Relaxed surfaces of Ba2ZnAs2 (Ibam)

Miller indices refer to the conventional cell with roughly a = 6.9 Å, b = 13.4 Å, c = 6.5 Å. A slab's termination, or an adsorbate's site, needn't be the most stable one. Unless it was free, the lattice is the bulk crystal's, which may come from another functional.

A (120) slab (20 As, 20 Ba and 10 Zn atoms), relaxed in r2SCAN+rVV10:
50
Lattice="6.5447 0 0 0 19.217 0 0 0 30.9985" pbc="T T F"
Ba 3.272 12.226 8.172
As 0 12.212 8.824
Ba 0 4.72 10.509
Ba 0 9.414 10.542
As 3.272 10.204 10.734
Zn 1.618 12.143 10.825
Zn 4.927 12.143 10.825
As 3.272 14.161 10.76
Ba 0 14.87 10.826
As 3.272 4.905 11.143
As 0 12.088 12.804
Ba 3.272 16.716 12.823
As 0 6.957 12.944
Ba 3.272 2.204 12.983
Ba 3.272 7.757 13.018
As 0 3.01 13.178
Zn 1.679 4.971 13.153
Zn 4.866 4.971 13.153
As 0 16.913 13.492
Ba 3.272 12.272 13.58
As 3.272 4.957 15.141
Ba 0 9.602 15.088
Ba 0 0.57 15.437
As 3.272 18.964 15.366
Zn 1.574 16.984 15.499
Zn 4.971 16.984 15.499
Ba 0 14.181 15.562
As 3.272 15.003 15.632
Ba 0 5.149 15.911
As 3.272 9.794 15.857
Ba 3.272 2.479 17.419
As 0 17.055 17.506
Zn 1.679 9.78 17.845
Zn 4.866 9.78 17.845
As 0 11.741 17.82
Ba 3.272 6.994 17.98
Ba 3.272 12.546 18.016
As 0 7.794 18.054
As 0 2.663 18.195
Ba 3.272 17.252 18.176
As 3.272 9.845 19.856
As 3.272 0.59 20.238
Zn 1.618 2.608 20.174
Zn 4.927 2.608 20.174
Ba 0 19.098 20.173
As 3.272 4.547 20.264
Ba 0 5.337 20.457
Ba 0 10.031 20.489
As 0 2.539 22.174
Ba 3.272 2.525 22.826
